Relaxed crystal structures

Ti4CN2 (Cmcm), relaxed in r2SCAN+rVV10:
{"group": "Cmcm", "cell": {"a": 2.993, "b": 9.782, "c": 10.065}, "sites": [["Ti", "4a", 0, 0, 0], ["Ti", "4c", 0, 0.4482, 0.25], ["Ti", "8f", 0, 0.2763, 0.6188], ["C", "4c", 0, 0.1013, 0.25], ["N", "8f", 0, 0.3625, 0.0654]]}

Zr4C3N (R-3m), relaxed in r2SCAN+rVV10:
{"group": "R-3m", "cell": {"a": 3.308, "c": 32.355}, "sites": [["Zr", "6c", 0, 0, 0.1241], ["Zr", "6c", 0, 0, 0.3746], ["C", "3a", 0, 0, 0], ["C", "6c", 0, 0, 0.2481], ["N", "3b", 0, 0, 0.5]]}

Ce2(CN2)3 (C2/m), relaxed in r2SCAN+rVV10:
{"group": "C2/m", "cell": {"a": 14.864, "b": 3.998, "c": 5.338, "beta": 96.11}, "sites": [["Ce", "4i", 0.1351, 0, 0.5746], ["C", "2a", 0, 0, 0], ["C", "4i", 0.3282, 0, 0.9047], ["N", "4i", 0.0117, 0, 0.2306], ["N", "4i", 0.3109, 0, 0.6722], ["N", "4i", 0.3425, 0, 0.1325]]}

La2(CN2)3 (C2/m), no spin, relaxed in r2SCAN+rVV10:
{"group": "C2/m", "cell": {"a": 15.062, "b": 4.056, "c": 5.365, "beta": 96.23}, "sites": [["La", "4i", 0.1351, 0, 0.5752], ["C", "2a", 0, 0, 0], ["C", "4i", 0.3279, 0, 0.9039], ["N", "4i", 0.0113, 0, 0.2296], ["N", "4i", 0.3112, 0, 0.6725], ["N", "4i", 0.3416, 0, 0.131]]}

Th2CN (R-3m), relaxed in r2SCAN+rVV10:
{"group": "R-3m", "cell": {"a": 3.735, "c": 18.15}, "sites": [["Th", "6c", 0, 0, 0.2496], ["C", "3a", 0, 0, 0], ["N", "3b", 0, 0, 0.5]]}

Zr4CN3 (R-3m), relaxed in r2SCAN+rVV10:
{"group": "R-3m", "cell": {"a": 3.261, "c": 31.945}, "sites": [["Zr", "6c", 0, 0, 0.1258], ["Zr", "6c", 0, 0, 0.3747], ["C", "3a", 0, 0, 0], ["N", "3b", 0, 0, 0.5], ["N", "6c", 0, 0, 0.2484]]}

ZrN (Fm-3m), no spin, relaxed in r2SCAN+rVV10:
{"group": "Fm-3m", "cell": {"a": 4.577}, "sites": [["Zr", "4a", 0, 0, 0], ["N", "4b", 0.5, 0.5, 0.5]]}

Zr4C3N (R-3m), relaxed in PBEsol:
{"group": "R-3m", "cell": {"a": 3.287, "c": 32.126}, "sites": [["Zr", "6c", 0, 0, 0.1243], ["Zr", "6c", 0, 0, 0.3747], ["C", "3a", 0, 0, 0], ["C", "6c", 0, 0, 0.2483], ["N", "3b", 0, 0, 0.5]]}

Zr2CN (R-3m), relaxed in r2SCAN+rVV10:
{"group": "R-3m", "cell": {"a": 3.282, "c": 16.086}, "sites": [["Zr", "6c", 0, 0, 0.2508], ["C", "3a", 0, 0, 0], ["N", "3b", 0, 0, 0.5]]}

Ti2CN (R-3m), relaxed in r2SCAN+rVV10:
{"group": "R-3m", "cell": {"a": 3.018, "c": 14.829}, "sites": [["Ti", "6c", 0, 0, 0.2507], ["C", "3a", 0, 0, 0], ["N", "3b", 0, 0, 0.5]]}

Ti4C3N (R-3m), relaxed in r2SCAN+rVV10:
{"group": "R-3m", "cell": {"a": 3.039, "c": 29.756}, "sites": [["Ti", "6c", 0, 0, 0.1242], ["Ti", "6c", 0, 0, 0.3746], ["C", "3a", 0, 0, 0], ["C", "6c", 0, 0, 0.2487], ["N", "3b", 0, 0, 0.5]]}

Hf4C3N (R-3m), relaxed in r2SCAN+rVV10:
{"group": "R-3m", "cell": {"a": 3.259, "c": 31.872}, "sites": [["Hf", "6c", 0, 0, 0.1239], ["Hf", "6c", 0, 0, 0.3745], ["C", "3a", 0, 0, 0], ["C", "6c", 0, 0, 0.2483], ["N", "3b", 0, 0, 0.5]]}

TiC (Fm-3m), no spin, relaxed in r2SCAN+rVV10:
{"group": "Fm-3m", "cell": {"a": 4.321}, "sites": [["Ti", "4a", 0, 0, 0], ["C", "4b", 0.5, 0.5, 0.5]]}
